Relaxed structures from a DFT study of a proton bound to O at the 180° domain wall on (11-20) in R3c LiNbO3

They can include metastable forms and reference structures, such as a clean host or a free molecule. Learned potentials proposed many of the starting structures, and made any amorphous part.

The defect with the wall at one place (HLi44Nb44O132, charge +1), relaxed in r2SCAN+rVV10:
221
Lattice="9.2254 2.9541 0 -9.2254 5.9081 0 4.6119 1.4767 28.1051" pbc="T T T"
O -1.564 2.261 0.294
O 3.056 4.895 0.336
O -6.175 5.215 0.291
O -1.557 7.85 0.337
O 3.151 2.044 0.624
O -1.463 4.999 0.625
Nb 4.098 3.54 1.241
Nb -0.513 6.493 1.241
Nb -2.805 3.509 1.294
Li 0.193 3.567 1.322
Li 7.062 3.577 1.295
Nb -7.424 6.468 1.297
Li -4.423 6.523 1.318
Li 2.447 6.533 1.292
O 5.476 4.98 1.955
O 0.864 7.934 1.955
O 5.453 2.267 2.208
O 0.841 5.222 2.208
O 0.878 1.926 2.262
O -3.736 4.88 2.264
O -1.423 3.395 2.825
O -6.035 6.348 2.824
O 3.191 3.756 2.926
O -1.422 6.709 2.927
O 7.785 3.503 3.165
O 3.172 6.459 3.164
Nb -0.528 2.039 3.82
Li 2.496 2.083 3.811
Nb -5.13 4.992 3.808
Li -2.112 5.033 3.814
Nb 1.776 4.989 3.828
Li 4.768 4.972 3.834
Nb -2.838 7.94 3.827
Li 0.149 7.926 3.83
O 0.89 3.478 4.495
O -3.724 6.433 4.502
O 0.877 0.757 4.733
O -3.739 3.712 4.734
O 5.517 3.382 4.839
O 0.904 6.336 4.84
O 3.206 4.869 5.4
O -1.407 7.824 5.4
O -1.411 2.254 5.476
O -6.027 5.208 5.474
O 3.191 2.007 5.719
O -1.42 4.958 5.723
Nb -2.845 3.519 6.377
Li 0.176 3.537 6.364
Nb 4.083 3.523 6.374
Li 7.074 3.526 6.364
Nb -7.433 6.45 6.358
Li -4.429 6.476 6.388
Nb -0.533 6.479 6.375
Li 2.478 6.472 6.375
O 5.51 4.959 7.054
O 0.897 7.916 7.053
O 5.503 2.237 7.297
O 0.891 5.19 7.3
O 0.901 1.909 7.375
O -3.714 4.854 7.389
O -1.409 3.381 7.959
O 3.202 3.716 8.036
O -6.023 6.335 7.953
O -1.416 6.674 8.031
O 7.815 3.487 8.265
O 3.205 6.434 8.279
Nb -0.481 2.031 8.864
Li 2.502 2.04 8.937
Nb -5.147 4.999 8.938
Li -2.141 5.011 8.919
Nb 1.783 4.986 8.937
Li 4.771 4.993 8.941
Nb -2.839 7.945 8.941
Li 0.174 7.944 8.947
O 0.892 3.478 9.616
O -3.733 6.439 9.607
O 5.521 3.394 9.94
O 10.122 3.715 9.853
O 0.911 6.34 9.937
O 5.505 6.676 9.878
O 3.215 4.854 10.499
O -1.395 7.813 10.476
O 7.809 5.156 10.589
O 3.186 8.146 10.6
O 3.192 2.003 10.829
O -1.419 4.952 10.801
Nb 6.506 6.337 11.425
Li 7.088 3.419 11.488
Li 0.275 3.549 11.523
Nb 4.09 3.499 11.487
Li 2.49 6.448 11.483
Li -4.52 6.516 11.475
Nb -0.52 6.452 11.461
Nb 1.774 9.393 11.505
O 5.469 5.005 12.188
O 0.833 7.935 12.181
O 5.489 2.277 12.405
O 0.843 5.247 12.434
O 0.897 1.911 12.504
O -3.652 4.964 12.483
H -2.904 5.542 12.766
O -1.396 3.408 13.042
O 3.137 3.743 13.122
O -6.048 6.34 13.056
O -1.547 6.619 13.082
O 7.773 3.482 13.358
O 3.188 6.48 13.354
Li 2.506 2.066 13.987
Nb 8.734 4.956 14.011
Li 4.814 5.084 14.038
Nb 6.383 2.065 14.114
Li -0.986 5.024 14.114
Nb 1.874 5.025 14.093
Li 0.153 8.011 14.058
Nb 4.077 7.973 14.129
O 0.787 3.584 14.679
O -3.851 6.516 14.727
O 5.344 3.432 14.993
O 9.956 3.758 15.026
O 0.672 6.33 14.972
O 5.281 6.691 15.077
O 3.054 4.883 15.642
O 7.659 5.186 15.637
O -1.547 7.815 15.602
O 3.007 8.139 15.683
O 2.953 2.144 15.94
O -1.633 5.079 15.951
Li 1.299 3.586 16.637
Li 8.246 3.558 16.625
Nb 11.219 3.65 16.632
Nb 6.638 6.544 16.552
Nb 4.324 3.598 16.663
Li -3.279 6.499 16.664
Li 3.683 6.505 16.651
Nb -0.289 6.571 16.667
O 5.261 5.087 17.291
O 0.642 8.066 17.289
O 9.873 4.868 17.528
O 5.276 7.808 17.541
O 5.238 2.228 17.584
O 0.63 5.199 17.591
O -1.693 6.688 18.142
O 2.926 3.732 18.152
O 7.537 6.321 18.242
O 2.938 9.295 18.256
O 7.553 3.619 18.491
O 2.942 6.583 18.5
Li -1.002 5.049 19.149
Li 3.632 2.102 19.175
Nb 6.643 2.14 19.18
Nb 2.034 5.094 19.174
Li 5.961 5.097 19.167
Nb 8.936 5.09 19.19
Li 1.353 8.041 19.187
Nb 4.359 8.027 19.173
O 0.623 3.636 19.828
O -3.983 6.587 19.834
O 5.235 3.391 20.056
O 0.624 6.349 20.058
O 9.835 3.741 20.16
O 5.226 6.684 20.17
O 7.533 5.202 20.73
O 2.919 8.159 20.729
O 2.937 4.873 20.798
O -1.674 7.826 20.797
O -1.687 5.104 21.048
O 2.925 2.154 21.051
Li 1.355 3.576 21.732
Nb 4.351 3.585 21.734
Li 8.276 3.588 21.72
Li -3.264 6.532 21.733
Nb -0.258 6.536 21.731
Li 3.656 6.546 21.716
Nb 6.654 6.552 21.731
Nb 2.046 9.5 21.721
O 5.243 5.098 22.385
O 0.627 8.054 22.382
O 9.847 4.86 22.634
O 5.237 7.812 22.634
O 5.233 2.238 22.696
O 0.621 5.191 22.695
O 2.924 3.731 23.26
O -1.69 6.683 23.259
O 7.554 6.352 23.374
O 2.941 9.305 23.371
O 7.547 3.63 23.602
O 2.934 6.584 23.601
Li 3.66 2.134 24.27
Li 5.939 5.037 24.291
Li -0.948 5.089 24.273
Nb 2.046 5.081 24.276
Nb 8.958 5.076 24.282
Nb -2.565 8.032 24.273
Li 1.323 7.992 24.289
Nb 4.34 8.033 24.285
O 0.65 3.61 24.938
O -3.964 6.565 24.937
O 5.245 3.357 25.174
O 0.632 6.31 25.174
O 9.853 3.72 25.282
O 5.239 6.675 25.282
O 7.552 5.185 25.841
O 2.941 8.14 25.841
O 2.981 4.845 25.894
O -1.631 7.798 25.892
O 12.183 5.088 26.148
O 7.57 8.041 26.147
Li 1.369 3.532 26.806
Li 8.244 3.546 26.78
Nb 11.24 3.601 26.805
Li -3.243 6.486 26.807
Li 3.633 6.501 26.781
Nb 6.628 6.553 26.802
Nb 4.335 3.574 26.857
Nb -0.28 6.528 26.861
O 5.282 5.066 27.478
O 0.671 8.021 27.477
O 5.377 2.216 27.764
O 9.997 4.852 27.811
O 0.765 5.17 27.765
O 5.383 7.806 27.811

The defect with the wall at one place (HLi44Nb44O132, charge +1), relaxed in r2SCAN+rVV10:
221
Lattice="9.2254 2.9541 0 -9.2254 5.9081 0 4.6119 1.4767 28.1051" pbc="T T T"
O -1.568 2.265 0.296
O 3.055 4.899 0.336
O -6.18 5.218 0.293
O -1.559 7.853 0.336
O 3.148 2.049 0.623
O -1.466 5.003 0.623
Nb 4.097 3.542 1.24
Nb -0.516 6.495 1.24
Nb -2.81 3.51 1.29
Li 0.189 3.569 1.321
Li 7.061 3.581 1.295
Nb -7.43 6.471 1.293
Li -4.427 6.526 1.318
Li 2.445 6.538 1.292
O 5.473 4.983 1.956
O 0.861 7.936 1.954
O 5.452 2.27 2.206
O 0.84 5.224 2.206
O 0.877 1.93 2.261
O -3.737 4.885 2.263
O -1.424 3.396 2.823
O -6.036 6.348 2.822
O 3.192 3.758 2.926
O -1.422 6.709 2.926
O 7.785 3.502 3.164
O 3.171 6.459 3.163
Nb -0.528 2.042 3.817
Li 2.496 2.085 3.808
Nb -5.128 4.993 3.8
Li -2.111 5.032 3.814
Nb 1.776 4.989 3.825
Li 4.768 4.973 3.833
Nb -2.838 7.942 3.825
Li 0.15 7.927 3.828
O 0.891 3.477 4.494
O -3.723 6.433 4.498
O 0.879 0.754 4.729
O -3.737 3.71 4.73
O 5.517 3.381 4.839
O 0.905 6.334 4.838
O 3.204 4.869 5.401
O -1.408 7.824 5.401
O -1.406 2.252 5.474
O -6.024 5.205 5.471
O 3.194 2.006 5.714
O -1.416 4.957 5.722
Nb -7.425 6.444 6.348
Nb -2.844 3.519 6.373
Li 0.179 3.539 6.356
Nb 4.083 3.523 6.372
Li 7.076 3.526 6.365
Li -4.423 6.475 6.386
Nb -0.532 6.48 6.373
Li 2.481 6.47 6.373
O 5.515 4.954 7.049
O 0.903 7.912 7.048
O 5.504 2.233 7.301
O 0.893 5.186 7.298
O 0.907 1.907 7.366
O -3.708 4.855 7.377
O -6.018 6.333 7.946
O -1.403 3.375 7.955
O 3.213 3.712 8.039
O -1.404 6.673 8.035
O 7.822 3.478 8.271
O 3.209 6.424 8.275
Nb -0.463 2.027 8.846
Li 2.524 2.04 8.942
Nb -5.145 4.996 8.932
Li -2.122 5.015 8.919
Nb 1.785 4.987 8.934
Li 4.776 4.975 8.932
Nb -2.836 7.943 8.941
Li 0.186 7.933 8.947
O 0.904 3.468 9.609
O -3.718 6.424 9.604
O 10.131 3.7 9.846
O 5.521 6.652 9.847
O 0.921 6.332 9.938
O 5.535 3.379 9.952
O 3.222 4.851 10.509
O -1.385 7.793 10.494
O 7.828 5.146 10.581
O 3.204 8.143 10.588
O 3.207 2 10.838
O -1.384 4.939 10.815
Nb 6.517 6.322 11.388
Li -4.576 6.518 11.433
Li 7.124 3.423 11.494
Li 0.258 3.53 11.518
Nb 4.082 3.514 11.509
Nb -0.503 6.457 11.483
Li 2.516 6.461 11.495
Nb 1.763 9.416 11.51
O 5.492 4.999 12.187
O 0.866 7.913 12.188
O 5.517 2.262 12.414
O -3.613 4.978 12.421
O 0.92 5.217 12.413
O 0.908 1.911 12.484
H -2.924 5.675 12.521
O -1.385 3.372 13.037
O -6.009 6.329 13.041
O -1.52 6.591 13.094
O 3.188 3.718 13.155
O 7.822 3.464 13.381
O 3.244 6.452 13.375
Li 2.472 2.02 14.045
Nb 6.392 2.071 14.088
Li -2.037 4.87 14.15
Nb 1.8 5.004 14.075
Nb 8.704 4.98 14.065
Li 4.812 5.07 14.081
Li 0.216 8.003 14.1
Nb 4.074 7.965 14.108
O 0.861 3.525 14.715
O -3.768 6.482 14.72
O 5.526 6.749 14.946
O 10.116 3.773 14.965
O 5.492 3.416 15.064
O 0.888 6.362 15.058
O 3.191 4.904 15.622
O -1.42 7.835 15.594
O 7.751 5.232 15.669
O 3.129 8.178 15.687
O 3.16 2.042 15.934
O -1.429 4.983 15.958
Nb 4.096 3.528 16.609
Li 0.134 3.606 16.595
Li 7.104 3.577 16.571
Nb -0.493 6.482 16.608
Li 2.477 6.527 16.579
Li -4.472 6.562 16.61
Nb 11.002 3.585 16.679
Nb 6.401 6.513 16.668
O 5.445 5.019 17.264
O 0.831 7.98 17.267
O 5.345 7.866 17.549
O 5.348 2.286 17.586
O 9.952 4.923 17.555
O 0.744 5.24 17.587
O 3.054 3.717 18.228
O 7.676 6.354 18.185
O -1.555 6.677 18.218
O 3.071 9.31 18.178
O 7.577 3.614 18.513
O 2.963 6.569 18.516
Nb 6.628 2.127 19.149
Li 3.667 2.081 19.198
Li -0.954 5.04 19.192
Li 5.911 5.036 19.225
Nb 2.016 5.082 19.158
Nb 8.914 5.093 19.22
Li 1.307 7.991 19.224
Nb 4.312 8.041 19.202
O 0.644 3.627 19.848
O -3.967 6.578 19.841
O 5.268 3.377 20.096
O 0.654 6.332 20.094
O 9.853 3.725 20.151
O 5.24 6.676 20.152
O 7.537 5.212 20.716
O 2.926 8.17 20.712
O 2.941 4.86 20.813
O -1.674 7.81 20.809
O 2.94 2.147 21.052
O -1.674 5.1 21.053
Li 1.357 3.613 21.738
Nb 4.344 3.607 21.74
Li 8.243 3.575 21.716
Nb 11.257 3.618 21.727
Li 3.63 6.535 21.712
Li -3.258 6.57 21.731
Nb -0.271 6.562 21.738
Nb 6.639 6.576 21.733
O 5.245 5.11 22.395
O 0.631 8.065 22.391
O 9.851 4.868 22.627
O 5.239 7.823 22.626
O 5.222 2.249 22.717
O 0.609 5.204 22.716
O 2.914 3.729 23.272
O -1.698 6.682 23.273
O 7.553 6.351 23.366
O 2.94 9.305 23.366
O 7.548 3.633 23.601
O 2.936 6.588 23.601
Li 3.664 2.137 24.267
Nb 6.652 2.131 24.271
Li 5.942 5.045 24.293
Li -0.945 5.092 24.268
Nb 2.038 5.088 24.272
Nb 8.953 5.082 24.285
Li 1.325 7.998 24.292
Nb 4.338 8.038 24.286
O 0.642 3.613 24.942
O -3.971 6.568 24.942
O 5.245 3.368 25.18
O 0.633 6.321 25.181
O 9.851 3.725 25.279
O 5.238 6.681 25.279
O 7.551 5.19 25.837
O 2.939 8.145 25.837
O 2.972 4.848 25.898
O -1.64 7.803 25.897
O 12.181 5.091 26.147
O 7.569 8.045 26.145
Li 1.366 3.54 26.805
Li 8.235 3.551 26.779
Nb 11.238 3.606 26.805
Li -3.246 6.494 26.807
Li 3.623 6.504 26.778
Nb 6.626 6.561 26.804
Nb 4.329 3.584 26.854
Nb -0.286 6.538 26.86
O 5.279 5.073 27.479
O 0.668 8.028 27.479
O 5.369 2.222 27.765
O 9.996 4.858 27.81
O 0.758 5.176 27.767
O 5.383 7.811 27.809
